Relaxed crystal structures

LiCa4Tl3 (R-3m), relaxed in r2SCAN:
{"group": "R-3m", "cell": {"a": 5.448, "c": 26.784}, "sites": [["Li", "3a", 0, 0, 0], ["Ca", "6c", 0, 0, 0.1271], ["Ca", "6c", 0, 0, 0.3776], ["Tl", "3b", 0, 0, 0.5], ["Tl", "6c", 0, 0, 0.2554]]}

LiBa3Ca4 (R-3m), relaxed in r2SCAN:
{"group": "R-3m", "cell": {"a": 6.587, "c": 31.095}, "sites": [["Li", "3a", 0, 0, 0], ["Ca", "6c", 0, 0, 0.1089], ["Ca", "6c", 0, 0, 0.3675], ["Ba", "3b", 0, 0, 0.5], ["Ba", "6c", 0, 0, 0.2422]]}

CsBa3Ca4 (P4/mmm), relaxed in r2SCAN:
{"group": "P4/mmm", "cell": {"a": 4.61, "c": 22.326}, "sites": [["Cs", "1a", 0, 0, 0], ["Ba", "2h", 0.5, 0.5, 0.1792], ["Ca", "2g", 0, 0, 0.2946], ["Ca", "2h", 0.5, 0.5, 0.3817], ["Ba", "1b", 0, 0, 0.5]]}

Ba3SrCa4 (Im-3m), relaxed in r2SCAN:
{"group": "Im-3m", "cell": {"a": 9.483}, "sites": [["Sr", "2a", 0, 0, 0], ["Ba", "6b", 0, 0.5, 0.5], ["Ca", "8c", 0.25, 0.25, 0.25]]}

Ba3Ca4Ru (C2/m), relaxed in r2SCAN:
{"group": "C2/m", "cell": {"a": 16.556, "b": 4.496, "c": 10.46, "beta": 103.97}, "sites": [["Ru", "2a", 0, 0, 0], ["Ca", "4i", 0.1434, 0, 0.9307], ["Ca", "4i", 0.5456, 0, 0.1658], ["Ba", "4i", 0.2512, 0, 0.3268], ["Ba", "2c", 0, 0, 0.5]]}

Ca4AuTe3 (Pm-3m), relaxed in r2SCAN:
{"group": "Pm-3m", "cell": {"a": 6.313}, "sites": [["Au", "1a", 0, 0, 0], ["Ca", "1b", 0.5, 0.5, 0.5], ["Ca", "3d", 0.5, 0, 0], ["Te", "3c", 0, 0.5, 0.5]]}
